Relaxed crystal structures

Ti3W4C5 (R-3m), relaxed in r2SCAN:
{"group": "R-3m", "cell": {"a": 2.993, "c": 51.985}, "sites": [["Ti", "6c", 0, 0, 0.3576], ["Ti", "3b", 0, 0, 0.5], ["W", "6c", 0, 0, 0.0725], ["W", "6c", 0, 0, 0.7852], ["C", "3a", 0, 0, 0], ["C", "6c", 0, 0, 0.7159], ["C", "6c", 0, 0, 0.1418]]}

Ti2W3C3 (R-3m), relaxed in r2SCAN:
{"group": "R-3m", "cell": {"a": 2.965, "c": 36.969}, "sites": [["Ti", "6c", 0, 0, 0.2991], ["W", "6c", 0, 0, 0.1027], ["W", "3b", 0, 0, 0.5], ["C", "3a", 0, 0, 0], ["C", "6c", 0, 0, 0.4028]]}

Ti2W3C3 (C2/m), relaxed in r2SCAN:
{"group": "C2/m", "cell": {"a": 5.068, "b": 3.057, "c": 12.086, "beta": 89.15}, "sites": [["C", "2a", 0, 0, 0], ["Ti", "4i", 0.3335, 0, 0.1045], ["C", "4i", 0.663, 0, 0.2112], ["W", "4i", -0.0072, 0, 0.3139], ["W", "2d", 0, 0.5, 0.5]]}

Ti12W16C19 (R3m), relaxed in r2SCAN:
{"group": "R3m", "cell": {"a": 5.983, "c": 51.78}, "sites": [["Ti", "3a", 0, 0, 0.3576], ["Ti", "9b", 0.4995, 0.5005, 0.3576], ["Ti", "3a", 0, 0, 0.6422], ["Ti", "9b", 0.5, 0.5, 0.6422], ["Ti", "3a", 0, 0, 0.4992], ["Ti", "9b", 0.4952, 0.5048, 0.5005], ["W", "3a", 0, 0, 0.072], ["W", "9b", 0.4991, 0.5009, 0.0731], ["W", "3a", 0, 0, 0.9272], ["W", "9b", 0.4998, 0.5002, 0.927], ["W", "3a", 0, 0, 0.7857], ["W", "9b", 0.4966, 0.5034, 0.7851], ["W", "3a", 0, 0, 0.2141], ["W", "9b", 0.4996, 0.5004, 0.2145], ["C", "3a", 0, 0, -0.0001], ["C", "9b", 0.5001, 0.4999, 0], ["C", "3a", 0, 0, 0.7162], ["C", "9b", 0.4999, 0.5001, 0.716], ["C", "3a", 0, 0, 0.2839], ["C", "9b", 0.5, 0.5, 0.2839], ["C", "9b", 0.4988, 0.5012, 0.1416], ["C", "3a", 0, 0, 0.8576], ["C", "9b", 0.4999, 0.5001, 0.8576]]}

Ti21W28C34 (R3), relaxed in r2SCAN:
{"group": "R3", "cell": {"a": 7.911, "c": 51.949}, "sites": [["Ti", "3a", 0, 0, 0.3576], ["Ti", "9b", 0.1435, 0.4284, 0.3574], ["Ti", "9b", 0.8575, 0.5721, 0.3573], ["Ti", "3a", 0, 0, 0.6421], ["Ti", "9b", 0.1428, 0.4285, 0.6421], ["Ti", "9b", 0.857, 0.5713, 0.6421], ["Ti", "3a", 0, 0, 0.4992], ["Ti", "9b", 0.1399, 0.4294, 0.4993], ["Ti", "9b", 0.8648, 0.5809, 0.5009], ["W", "3a", 0, 0, 0.0717], ["W", "9b", 0.1417, 0.4284, 0.0726], ["W", "9b", 0.8563, 0.5719, 0.0725], ["W", "3a", 0, 0, 0.9271], ["W", "9b", 0.143, 0.4289, 0.9271], ["W", "9b", 0.8575, 0.5713, 0.9272], ["W", "3a", 0, 0, 0.7848], ["W", "9b", 0.147, 0.4342, 0.7849], ["W", "9b", 0.8577, 0.5729, 0.7851], ["W", "3a", 0, 0, 0.2142], ["W", "9b", 0.1419, 0.4292, 0.2145], ["W", "9b", 0.8566, 0.5712, 0.2145], ["C", "3a", 0, 0, -0.0003], ["C", "9b", 0.1427, 0.4286, -0.0002], ["C", "9b", 0.857, 0.5713, -0.0002], ["C", "3a", 0, 0, 0.7158], ["C", "9b", 0.1433, 0.4293, 0.7156], ["C", "9b", 0.8574, 0.5714, 0.7158], ["C", "3a", 0, 0, 0.2839], ["C", "9b", 0.1428, 0.4286, 0.2838], ["C", "9b", 0.8573, 0.5717, 0.2838], ["C", "9b", 0.1422, 0.4257, 0.1415], ["C", "9b", 0.857, 0.5734, 0.1414], ["C", "3a", 0, 0, 0.8578], ["C", "9b", 0.1426, 0.4285, 0.8577], ["C", "9b", 0.8585, 0.5716, 0.8577]]}

Ti3Mo4C5 (R-3m), relaxed in r2SCAN:
{"group": "R-3m", "cell": {"a": 3.011, "c": 51.419}, "sites": [["Ti", "6c", 0, 0, 0.3576], ["Ti", "3b", 0, 0, 0.5], ["Mo", "6c", 0, 0, 0.0724], ["Mo", "6c", 0, 0, 0.7854], ["C", "3a", 0, 0, 0], ["C", "6c", 0, 0, 0.7164], ["C", "6c", 0, 0, 0.1415]]}

Ti24W32C39 (R3m), relaxed in r2SCAN:
{"group": "R3m", "cell": {"a": 5.986, "c": 103.726}, "sites": [["Ti", "3a", 0, 0, 0.1788], ["Ti", "9b", 0.5, 0.5, 0.1788], ["Ti", "3a", 0, 0, 0.6791], ["Ti", "9b", 0.5006, 0.4994, 0.6791], ["Ti", "3a", 0, 0, 0.3215], ["Ti", "9b", 0.5, 0.5, 0.3215], ["Ti", "3a", 0, 0, 0.8211], ["Ti", "9b", 0.5, 0.5, 0.8211], ["Ti", "3a", 0, 0, 0.2502], ["Ti", "9b", 0.5, 0.5, 0.2501], ["Ti", "3a", 0, 0, 0.7498], ["Ti", "9b", 0.5048, 0.4952, 0.7504], ["W", "3a", 0, 0, 0.0363], ["W", "9b", 0.5009, 0.4991, 0.0368], ["W", "3a", 0, 0, 0.5363], ["W", "9b", 0.5, 0.5, 0.5363], ["W", "3a", 0, 0, 0.4636], ["W", "9b", 0.5002, 0.4998, 0.4636], ["W", "3a", 0, 0, 0.964], ["W", "9b", 0.5, 0.5, 0.964], ["W", "3a", 0, 0, 0.3931], ["W", "9b", 0.5034, 0.4966, 0.3927], ["W", "3a", 0, 0, 0.8927], ["W", "9b", 0.5, 0.5, 0.8927], ["W", "3a", 0, 0, 0.1071], ["W", "9b", 0.5004, 0.4996, 0.1073], ["W", "3a", 0, 0, 0.6076], ["W", "9b", 0.5, 0.5, 0.6076], ["C", "3a", 0, 0, 0.0003], ["C", "9b", 0.5, 0.5, 0.0003], ["C", "3a", 0, 0, 0.5], ["C", "9b", 0.5, 0.5, 0.5], ["C", "3a", 0, 0, 0.3584], ["C", "9b", 0.5002, 0.4998, 0.3583], ["C", "3a", 0, 0, 0.858], ["C", "9b", 0.5, 0.5, 0.858], ["C", "3a", 0, 0, 0.142], ["C", "9b", 0.5, 0.5, 0.142], ["C", "3a", 0, 0, 0.6423], ["C", "9b", 0.5, 0.5, 0.6423], ["C", "9b", 0.5012, 0.4988, 0.071], ["C", "3a", 0, 0, 0.571], ["C", "9b", 0.5, 0.5, 0.571], ["C", "3a", 0, 0, 0.4289], ["C", "9b", 0.5002, 0.4998, 0.4289], ["C", "3a", 0, 0, 0.9293], ["C", "9b", 0.5, 0.5, 0.9293]]}

Ti24W32C39 (R-3m), relaxed in r2SCAN:
{"group": "R-3m", "cell": {"a": 5.989, "c": 103.767}, "sites": [["Ti", "6c", 0, 0, 0.1788], ["Ti", "18h", 0.5, 0.5, 0.1788], ["Ti", "6c", 0, 0, 0.6784], ["Ti", "18h", 0.5045, 0.4955, 0.6793], ["Ti", "6c", 0, 0, 0.2501], ["Ti", "18h", 0.5, 0.5, 0.2501], ["W", "6c", 0, 0, 0.0361], ["W", "18h", 0.5005, 0.4995, 0.0361], ["W", "6c", 0, 0, 0.4637], ["W", "18h", 0.5, 0.5, 0.4637], ["W", "6c", 0, 0, 0.3924], ["W", "18h", 0.5002, 0.4998, 0.3924], ["W", "6c", 0, 0, 0.1073], ["W", "18h", 0.5, 0.5, 0.1073], ["C", "9e", 0.5, 0, 0], ["C", "3b", 0, 0, 0.5], ["C", "9d", 0.5, 0, 0.5], ["C", "6c", 0, 0, 0.3578], ["C", "18h", 0.5, 0.5, 0.3578], ["C", "6c", 0, 0, 0.142], ["C", "18h", 0.5, 0.5, 0.142], ["C", "6c", 0, 0, 0.0708], ["C", "18h", 0.4999, 0.5001, 0.0708], ["C", "6c", 0, 0, 0.429], ["C", "18h", 0.4999, 0.5001, 0.429]]}
